Relaxed crystal structures

K2TeBr6 (Fm-3m), relaxed in r2SCAN+rVV10:
{"group": "Fm-3m", "cell": {"a": 10.62}, "sites": [["K", "8c", 0.25, 0.25, 0.25], ["Te", "4a", 0, 0, 0], ["Br", "24e", 0.2542, 0, 0]]}
